Relaxed surfaces of PtAsS (P213)

Miller indices refer to the conventional cell with roughly a = 6.0 Å. A slab's termination, or an adsorbate's site, needn't be the most stable one. Unless it was free, the lattice is the bulk crystal's, which may come from another functional.

A (100) slab (8 As, 8 Pt and 8 S atoms), relaxed in RPBE:
24
Lattice="6.0695 0 0 0 6.0695 0 0 0 24.7185" pbc="T T F"
As 0.707 5.174 7.044
S 2.262 2.206 7.181
Pt 0.03 2.909 7.857
Pt 2.946 5.951 7.878
S 5.415 0.567 8.317
As 3.703 3.633 8.351
As 2.338 0.801 10.152
S 0.716 3.874 10.241
Pt 3.034 3.156 10.843
Pt 0.036 0.118 10.912
As 5.39 2.474 11.489
S 3.707 5.55 11.545
S 2.362 2.515 13.174
As 0.68 5.509 13.23
Pt 6.034 3.153 13.806
Pt 3.035 0.122 13.876
S 5.354 0.839 14.477
As 3.732 3.836 14.567
As 2.367 0.598 16.368
S 0.655 3.601 16.401
Pt 3.124 2.917 16.841
Pt 6.039 5.944 16.862
S 3.808 5.241 17.537
As 5.363 2.139 17.674

A (100) slab with H added as an adsorbate (8 As, 1 H, 8 Pt and 8 S atoms), relaxed in RPBE with the first 16 atoms held:
25
Lattice="6.0695 0 0 0 6.0695 0 0 0 24.7185" pbc="T T F"
As 0.707 5.174 5.794
S 2.262 2.206 5.931
Pt 0.03 2.909 6.607
Pt 2.946 5.951 6.628
S 5.415 0.567 7.067
As 3.703 3.633 7.101
As 2.338 0.801 8.902
S 0.716 3.874 8.991
Pt 3.034 3.156 9.593
Pt 0.036 0.118 9.662
As 5.39 2.474 10.239
S 3.707 5.55 10.295
S 2.362 2.515 11.924
As 0.68 5.509 11.98
Pt 3.035 0.122 12.626
Pt 6.034 3.153 12.556
S 5.358 0.781 13.276
As 3.729 3.846 13.284
As 2.348 0.717 15.056
S 0.624 3.685 15.061
Pt 5.992 0.07 15.598
Pt 3.064 3.042 15.578
S 3.688 5.361 16.304
As 5.308 2.349 16.436
H 0.37 5.841 17.075

A (100) slab with H added as an adsorbate (8 As, 1 H, 8 Pt and 8 S atoms), relaxed in RPBE with the first 16 atoms held:
25
Lattice="6.0695 0 0 0 6.0695 0 0 0 24.7185" pbc="T T F"
As 0.707 5.174 5.794
S 2.262 2.206 5.931
Pt 0.03 2.909 6.607
Pt 2.946 5.951 6.628
S 5.415 0.567 7.067
As 3.703 3.633 7.101
As 2.338 0.801 8.902
S 0.716 3.874 8.991
Pt 3.034 3.156 9.593
Pt 0.036 0.118 9.662
As 5.39 2.474 10.239
S 3.707 5.55 10.295
S 2.362 2.515 11.924
As 0.68 5.509 11.98
Pt 3.035 0.122 12.626
Pt 6.034 3.153 12.556
S 5.359 0.863 13.167
As 3.745 3.844 13.309
As 2.462 0.549 15.19
S 0.849 3.611 15.337
Pt 3.179 2.903 15.715
Pt 0.144 5.837 15.823
As 5.427 2.053 16.31
S 3.911 5.185 16.404
H 5.704 2.436 17.77

A (100) slab with OH added as an adsorbate (8 As, 1 H, 1 O, 8 Pt and 8 S atoms), relaxed in RPBE with the first 16 atoms held:
26
Lattice="6.0695 0 0 0 6.0695 0 0 0 24.7185" pbc="T T F"
As 0.707 5.174 5.794
S 2.262 2.206 5.931
Pt 0.03 2.909 6.607
Pt 2.946 5.951 6.628
S 5.415 0.567 7.067
As 3.703 3.633 7.101
As 2.338 0.801 8.902
S 0.716 3.874 8.991
Pt 3.034 3.156 9.593
Pt 0.036 0.118 9.662
As 5.39 2.474 10.239
S 3.707 5.55 10.295
S 2.362 2.515 11.924
As 0.68 5.509 11.98
Pt 3.035 0.122 12.626
Pt 6.034 3.153 12.556
S 5.356 0.863 13.176
As 3.743 3.841 13.307
As 2.455 0.541 15.179
S 0.845 3.601 15.327
Pt 3.177 2.891 15.694
Pt 0.136 5.822 15.807
As 5.397 2.014 16.32
S 3.906 5.169 16.388
O 5.646 2.27 18.096
H 5.174 3.076 18.377

A (100) slab with OH added as an adsorbate (8 As, 1 H, 1 O, 8 Pt and 8 S atoms), relaxed in RPBE with the first 16 atoms held:
26
Lattice="6.0695 0 0 0 6.0695 0 0 0 24.7185" pbc="T T F"
As 0.707 5.174 5.794
S 2.262 2.206 5.931
Pt 0.03 2.909 6.607
Pt 2.946 5.951 6.628
S 5.415 0.567 7.067
As 3.703 3.633 7.101
As 2.338 0.801 8.902
S 0.716 3.874 8.991
Pt 3.034 3.156 9.593
Pt 0.036 0.118 9.662
As 5.39 2.474 10.239
S 3.707 5.55 10.295
S 2.362 2.515 11.924
As 0.68 5.509 11.98
Pt 3.035 0.122 12.626
Pt 6.034 3.153 12.556
S 5.36 0.764 13.337
As 3.729 3.846 13.276
As 2.323 0.717 15.022
S 0.602 3.667 15.002
Pt 5.948 0.083 15.538
Pt 3.027 3.045 15.548
S 3.633 5.369 16.281
As 5.27 2.367 16.384
O 0.48 5.616 17.427
H 5.993 0.027 18.066

A (100) slab with O added as an adsorbate (16 As, 1 O, 16 Pt and 16 S atoms), relaxed in r2SCAN with the first 24 atoms held:
49
Lattice="5.9871 5.9871 0 -5.9871 5.9871 0 0 0 24.572" pbc="T T F"
As -3.695 6.862 5.797
As 2.293 6.862 5.797
S 0.754 3.808 5.931
S 0.754 9.795 5.931
Pt 0.08 0.12 6.626
Pt -3.024 3.115 6.596
Pt 2.963 3.115 6.596
Pt 0.08 6.107 6.626
As -0.665 2.404 7.075
S -2.351 5.427 7.059
S 3.636 5.427 7.059
As -0.665 8.391 7.075
As 0.684 5.199 8.86
As 0.684 11.186 8.86
S -3.703 8.151 8.956
S 2.284 8.151 8.956
Pt -0.006 2.878 9.541
Pt -0.006 8.866 9.541
Pt -3.03 5.868 9.611
Pt 2.957 5.868 9.611
As -2.327 3.545 10.173
S -0.663 6.504 10.225
S 5.324 6.504 10.225
As -2.327 9.532 10.173
S 0.657 3.529 11.838
S 0.67 9.498 11.844
As -3.656 6.546 11.893
As 2.332 6.545 11.901
Pt 0.011 5.887 12.539
Pt -2.955 8.877 12.477
Pt 3.038 8.872 12.455
Pt 0.015 11.875 12.53
S -2.288 5.172 13.129
S 3.722 5.167 13.086
As -0.683 2.221 13.21
As -0.671 8.206 13.218
S 2.311 2.418 14.912
As -5.308 5.435 14.989
As 0.667 5.448 15.018
S 2.364 8.459 15.032
Pt -0.072 3.148 15.43
Pt -2.959 6.146 15.439
Pt -0.028 9.123 15.443
Pt 3.007 6.208 15.529
S -0.741 0.875 16.145
S -0.758 6.847 16.15
As 3.757 3.964 16.21
As -2.268 3.92 16.29
O 3.497 3.5 17.747

A (100) slab with O added as an adsorbate (16 As, 1 O, 16 Pt and 16 S atoms), relaxed in r2SCAN with the first 24 atoms held:
49
Lattice="5.9871 5.9871 0 -5.9871 5.9871 0 0 0 24.572" pbc="T T F"
As -3.695 6.862 5.797
As 2.293 6.862 5.797
S 0.754 3.808 5.931
S 0.754 9.795 5.931
Pt 0.08 0.12 6.626
Pt -3.024 3.115 6.596
Pt 2.963 3.115 6.596
Pt 0.08 6.107 6.626
As -0.665 2.404 7.075
S -2.351 5.427 7.059
S 3.636 5.427 7.059
As -0.665 8.391 7.075
As 0.684 5.199 8.86
As 0.684 11.186 8.86
S -3.703 8.151 8.956
S 2.284 8.151 8.956
Pt -0.006 2.878 9.541
Pt -0.006 8.866 9.541
Pt -3.03 5.868 9.611
Pt 2.957 5.868 9.611
As -2.327 3.545 10.173
S -0.663 6.504 10.225
S 5.324 6.504 10.225
As -2.327 9.532 10.173
S 0.659 3.507 11.845
As -3.671 6.539 11.897
As 2.326 6.546 11.897
S 0.651 9.485 11.853
Pt 0.005 5.891 12.547
Pt -2.964 8.864 12.457
Pt 3.026 8.867 12.46
Pt -0.005 11.863 12.526
S -2.305 5.16 13.115
S 3.701 5.165 13.115
As -0.69 2.209 13.213
As -0.702 8.194 13.214
S 2.357 2.443 15.021
As -5.325 5.414 14.989
As 0.71 5.38 14.955
S 2.36 8.435 15.022
Pt -0.066 3.121 15.437
Pt -0.087 9.105 15.445
Pt -2.941 6.134 15.467
Pt 3.04 6.116 15.462
S -0.744 0.83 16.147
S -0.795 6.857 16.149
As -2.273 3.886 16.285
As 3.697 3.886 16.28
O -0.547 6.62 17.587

A (100) slab with OH added as an adsorbate (16 As, 1 H, 1 O, 16 Pt and 16 S atoms), relaxed in r2SCAN with the first 24 atoms held:
50
Lattice="5.9871 5.9871 0 -5.9871 5.9871 0 0 0 24.572" pbc="T T F"
As -3.695 6.862 5.797
As 2.293 6.862 5.797
S 0.754 3.808 5.931
S 0.754 9.795 5.931
Pt 0.08 0.12 6.626
Pt -3.024 3.115 6.596
Pt 2.963 3.115 6.596
Pt 0.08 6.107 6.626
As -0.665 2.404 7.075
S -2.351 5.427 7.059
S 3.636 5.427 7.059
As -0.665 8.391 7.075
As 0.684 5.199 8.86
As 0.684 11.186 8.86
S -3.703 8.151 8.956
S 2.284 8.151 8.956
Pt -0.006 2.878 9.541
Pt -0.006 8.866 9.541
Pt -3.03 5.868 9.611
Pt 2.957 5.868 9.611
As -2.327 3.545 10.173
S -0.663 6.504 10.225
S 5.324 6.504 10.225
As -2.327 9.532 10.173
S 0.647 3.523 11.865
As -3.671 6.538 11.896
As 2.313 6.543 11.9
S 0.658 9.493 11.863
Pt -0.016 5.886 12.547
Pt -2.968 8.861 12.468
Pt 3.014 8.863 12.455
Pt -0.005 11.88 12.552
S -2.312 5.155 13.11
S 3.702 5.153 13.06
As -0.716 2.218 13.224
As -0.696 8.19 13.204
S 2.247 2.431 15.016
As -5.356 5.448 15.025
As 0.598 5.449 15.039
S 2.268 8.467 15.132
Pt -0.146 3.161 15.486
Pt -3.022 6.164 15.539
Pt -0.083 9.131 15.498
Pt 2.91 6.222 15.608
As 3.688 3.972 16.068
S -0.814 0.886 16.194
S -0.81 6.851 16.2
As -2.33 3.939 16.36
O 3.354 3.599 17.765
H -2.245 8.733 18.004

A (100) slab with OH added as an adsorbate (16 As, 1 H, 1 O, 16 Pt and 16 S atoms), relaxed in r2SCAN with the first 24 atoms held:
50
Lattice="5.9871 5.9871 0 -5.9871 5.9871 0 0 0 24.572" pbc="T T F"
As -3.695 6.862 5.797
As 2.293 6.862 5.797
S 0.754 3.808 5.931
S 0.754 9.795 5.931
Pt 0.08 0.12 6.626
Pt -3.024 3.115 6.596
Pt 2.963 3.115 6.596
Pt 0.08 6.107 6.626
As -0.665 2.404 7.075
S -2.351 5.427 7.059
S 3.636 5.427 7.059
As -0.665 8.391 7.075
As 0.684 5.199 8.86
As 0.684 11.186 8.86
S -3.703 8.151 8.956
S 2.284 8.151 8.956
Pt -0.006 2.878 9.541
Pt -0.006 8.866 9.541
Pt -3.03 5.868 9.611
Pt 2.957 5.868 9.611
As -2.327 3.545 10.173
S -0.663 6.504 10.225
S 5.324 6.504 10.225
As -2.327 9.532 10.173
S 0.672 3.522 11.84
S 0.63 9.531 11.839
As -3.67 6.564 11.871
As 2.301 6.589 11.883
Pt -0.012 5.895 12.495
Pt -2.98 8.877 12.512
Pt 3.017 8.896 12.456
Pt 0.016 11.896 12.566
S -2.284 5.183 13.084
As -0.683 2.231 13.199
S 3.652 5.29 13.243
As -0.701 8.217 13.195
As 0.628 5.35 14.908
S 2.365 8.462 14.903
S 2.38 2.386 14.977
As -5.265 5.385 14.979
Pt -0.053 3.07 15.439
Pt 3.036 5.987 15.409
Pt -0.031 9.082 15.419
Pt -2.914 6.069 15.474
S -0.675 0.779 16.133
S -0.687 6.764 16.149
As -2.285 3.82 16.266
As 3.752 3.761 16.283
O 2.601 6.489 17.308
H 1.665 6.32 17.471

A (100) slab with CO added as an adsorbate (8 As, 1 C, 1 O, 8 Pt and 8 S atoms), relaxed in RPBE with the first 16 atoms held:
26
Lattice="6.0695 0 0 0 6.0695 0 0 0 24.7185" pbc="T T F"
As 0.707 5.174 5.794
S 2.262 2.206 5.931
Pt 0.03 2.909 6.607
Pt 2.946 5.951 6.628
S 5.415 0.567 7.067
As 3.703 3.633 7.101
As 2.338 0.801 8.902
S 0.716 3.874 8.991
Pt 3.034 3.156 9.593
Pt 0.036 0.118 9.662
As 5.39 2.474 10.239
S 3.707 5.55 10.295
S 2.362 2.515 11.924
As 0.68 5.509 11.98
Pt 3.035 0.122 12.626
Pt 6.034 3.153 12.556
As 3.724 3.849 13.276
S 5.359 0.772 13.386
As 2.325 0.745 14.997
S 0.561 3.676 15.043
Pt 2.97 3.071 15.569
Pt 5.951 0.11 15.687
As 5.188 2.475 16.441
S 3.456 5.363 16.354
C 0.324 5.904 17.518
O 0.546 5.762 18.637

A (100) slab with H added as an adsorbate (16 As, 1 H, 16 Pt and 16 S atoms), relaxed in r2SCAN with the first 24 atoms held:
49
Lattice="5.9871 5.9871 0 -5.9871 5.9871 0 0 0 24.572" pbc="T T F"
As -3.695 6.862 5.797
As 2.293 6.862 5.797
S 0.754 3.808 5.931
S 0.754 9.795 5.931
Pt 0.08 0.12 6.626
Pt -3.024 3.115 6.596
Pt 2.963 3.115 6.596
Pt 0.08 6.107 6.626
As -0.665 2.404 7.075
S -2.351 5.427 7.059
S 3.636 5.427 7.059
As -0.665 8.391 7.075
As 0.684 5.199 8.86
As 0.684 11.186 8.86
S -3.703 8.151 8.956
S 2.284 8.151 8.956
Pt -0.006 2.878 9.541
Pt -0.006 8.866 9.541
Pt -3.03 5.868 9.611
Pt 2.957 5.868 9.611
As -2.327 3.545 10.173
S -0.663 6.504 10.225
S 5.324 6.504 10.225
As -2.327 9.532 10.173
S 0.639 3.533 11.846
S 0.667 9.506 11.848
As -3.686 6.579 11.88
As 2.317 6.56 11.88
Pt -2.97 8.884 12.454
Pt 3.007 8.877 12.512
Pt -0.011 11.875 12.511
Pt 0.01 5.904 12.562
S 3.698 5.174 13.092
As -0.7 2.221 13.201
S -2.321 5.265 13.173
As -0.688 8.213 13.204
S 2.351 2.448 14.948
As 0.696 5.379 14.986
S 2.356 8.38 14.989
As 0.623 11.346 14.952
Pt -0.053 3.087 15.435
Pt -2.968 6.007 15.455
Pt 3.047 6.078 15.485
Pt -0.074 9.066 15.456
S -0.722 0.782 16.164
S -0.706 6.769 16.15
As -2.262 3.763 16.297
As 3.693 3.836 16.28
H -3.42 6.319 16.912

A (100) slab with H added as an adsorbate (16 As, 1 H, 16 Pt and 16 S atoms), relaxed in r2SCAN with the first 24 atoms held:
49
Lattice="5.9871 5.9871 0 -5.9871 5.9871 0 0 0 24.572" pbc="T T F"
As -3.695 6.862 5.797
As 2.293 6.862 5.797
S 0.754 3.808 5.931
S 0.754 9.795 5.931
Pt 0.08 0.12 6.626
Pt -3.024 3.115 6.596
Pt 2.963 3.115 6.596
Pt 0.08 6.107 6.626
As -0.665 2.404 7.075
S -2.351 5.427 7.059
S 3.636 5.427 7.059
As -0.665 8.391 7.075
As 0.684 5.199 8.86
As 0.684 11.186 8.86
S -3.703 8.151 8.956
S 2.284 8.151 8.956
Pt -0.006 2.878 9.541
Pt -0.006 8.866 9.541
Pt -3.03 5.868 9.611
Pt 2.957 5.868 9.611
As -2.327 3.545 10.173
S -0.663 6.504 10.225
S 5.324 6.504 10.225
As -2.327 9.532 10.173
S 0.647 3.52 11.87
As -3.671 6.538 11.897
As 2.312 6.542 11.897
S 0.659 9.493 11.865
Pt -0.016 5.884 12.545
Pt -2.966 8.863 12.467
Pt 3.013 8.86 12.456
Pt -0.006 11.875 12.554
S -2.312 5.154 13.109
S 3.699 5.151 13.054
As -0.716 2.214 13.224
As -0.697 8.188 13.207
S 2.255 2.431 15.034
As -5.356 5.439 15.029
As 0.593 5.446 15.037
S 2.264 8.458 15.136
Pt -0.149 3.155 15.492
Pt -3.022 6.156 15.547
Pt -0.082 9.118 15.508
Pt 2.906 6.214 15.603
As 3.67 3.943 16.072
S -0.819 0.875 16.193
S -0.803 6.844 16.204
As -2.332 3.933 16.364
H 3.346 3.484 17.476

A (100) slab with S added as an adsorbate (16 As, 16 Pt and 17 S atoms), relaxed in r2SCAN with the first 24 atoms held:
49
Lattice="5.9871 5.9871 0 -5.9871 5.9871 0 0 0 24.572" pbc="T T F"
As -3.695 6.862 5.797
As 2.293 6.862 5.797
S 0.754 3.808 5.931
S 0.754 9.795 5.931
Pt 0.08 0.12 6.626
Pt -3.024 3.115 6.596
Pt 2.963 3.115 6.596
Pt 0.08 6.107 6.626
As -0.665 2.404 7.075
S -2.351 5.427 7.059
S 3.636 5.427 7.059
As -0.665 8.391 7.075
As 0.684 5.199 8.86
As 0.684 11.186 8.86
S -3.703 8.151 8.956
S 2.284 8.151 8.956
Pt -0.006 2.878 9.541
Pt -0.006 8.866 9.541
Pt -3.03 5.868 9.611
Pt 2.957 5.868 9.611
As -2.327 3.545 10.173
S -0.663 6.504 10.225
S 5.324 6.504 10.225
As -2.327 9.532 10.173
S 0.657 3.527 11.838
S 0.669 9.498 11.846
As -3.656 6.546 11.894
As 2.331 6.546 11.9
Pt 0.01 5.887 12.538
Pt -2.955 8.879 12.479
Pt 3.037 8.87 12.454
Pt 0.014 11.875 12.532
S -2.29 5.171 13.127
S 3.721 5.169 13.087
As -0.684 2.221 13.208
As -0.671 8.207 13.22
S 2.318 2.42 14.923
As -5.309 5.436 14.988
As 0.666 5.441 15.008
S 2.356 8.456 15.041
Pt -0.073 3.141 15.431
Pt -2.959 6.143 15.444
Pt 3.004 6.206 15.526
Pt -0.031 9.122 15.45
S -0.742 0.876 16.144
S -0.753 6.834 16.148
As 3.756 3.963 16.22
As -2.268 3.918 16.294
S -2.518 9.426 18.183

A (100) slab with S added as an adsorbate (16 As, 16 Pt and 17 S atoms), relaxed in r2SCAN with the first 24 atoms held:
49
Lattice="5.9871 5.9871 0 -5.9871 5.9871 0 0 0 24.572" pbc="T T F"
As -3.695 6.862 5.797
As 2.293 6.862 5.797
S 0.754 3.808 5.931
S 0.754 9.795 5.931
Pt 0.08 0.12 6.626
Pt -3.024 3.115 6.596
Pt 2.963 3.115 6.596
Pt 0.08 6.107 6.626
As -0.665 2.404 7.075
S -2.351 5.427 7.059
S 3.636 5.427 7.059
As -0.665 8.391 7.075
As 0.684 5.199 8.86
As 0.684 11.186 8.86
S -3.703 8.151 8.956
S 2.284 8.151 8.956
Pt -0.006 2.878 9.541
Pt -0.006 8.866 9.541
Pt -3.03 5.868 9.611
Pt 2.957 5.868 9.611
As -2.327 3.545 10.173
S -0.663 6.504 10.225
S 5.324 6.504 10.225
As -2.327 9.532 10.173
S 0.665 3.504 11.872
As -3.675 6.526 11.899
As 2.317 6.54 11.91
S 0.657 9.508 11.877
Pt -0.01 5.874 12.539
Pt -2.977 8.842 12.454
Pt 3.021 8.862 12.479
Pt -0.006 11.846 12.573
S -2.305 5.141 13.074
S 3.659 5.129 13.126
As -0.687 2.205 13.2
As -0.717 8.185 13.222
As 0.578 5.362 14.976
As 0.575 11.334 15.011
S 2.259 2.372 15.12
S 2.188 8.301 15.241
Pt -0.19 3.009 15.46
Pt -0.157 9.037 15.509
Pt 2.91 6.033 15.556
Pt -3.098 6.14 15.577
As -2.341 3.907 16.138
S 5.132 6.697 16.15
S -0.842 6.783 16.191
As 3.623 3.809 16.351
S -1.089 3.517 17.829

A (100) slab with CO added as an adsorbate (16 As, 1 C, 1 O, 16 Pt and 16 S atoms), relaxed in r2SCAN with the first 24 atoms held:
50
Lattice="5.9871 5.9871 0 -5.9871 5.9871 0 0 0 24.572" pbc="T T F"
As -3.695 6.862 5.797
As 2.293 6.862 5.797
S 0.754 3.808 5.931
S 0.754 9.795 5.931
Pt 0.08 0.12 6.626
Pt -3.024 3.115 6.596
Pt 2.963 3.115 6.596
Pt 0.08 6.107 6.626
As -0.665 2.404 7.075
S -2.351 5.427 7.059
S 3.636 5.427 7.059
As -0.665 8.391 7.075
As 0.684 5.199 8.86
As 0.684 11.186 8.86
S -3.703 8.151 8.956
S 2.284 8.151 8.956
Pt -0.006 2.878 9.541
Pt -0.006 8.866 9.541
Pt -3.03 5.868 9.611
Pt 2.957 5.868 9.611
As -2.327 3.545 10.173
S -0.663 6.504 10.225
S 5.324 6.504 10.225
As -2.327 9.532 10.173
S 0.67 3.534 11.833
As 2.321 6.54 11.887
As -3.659 6.553 11.888
S 0.659 9.501 11.892
Pt -2.964 8.886 12.497
Pt 3.028 8.855 12.46
Pt 0.002 11.87 12.51
Pt 0.011 5.899 12.578
S -2.301 5.161 13.103
S 3.691 5.181 13.099
As -0.681 2.213 13.18
As -0.688 8.226 13.256
As -5.338 5.411 14.928
S 2.396 8.357 14.938
S 2.304 2.388 14.978
As 0.646 5.353 14.986
Pt -0.096 3.072 15.446
Pt -2.996 6.051 15.468
Pt 2.987 6.054 15.478
Pt -0.066 9.039 15.572
S -0.807 6.685 16.17
S 5.22 6.749 16.155
As -2.307 3.813 16.272
As 3.502 3.827 16.319
C 0.388 9.398 17.431
O 0.576 9.588 18.532
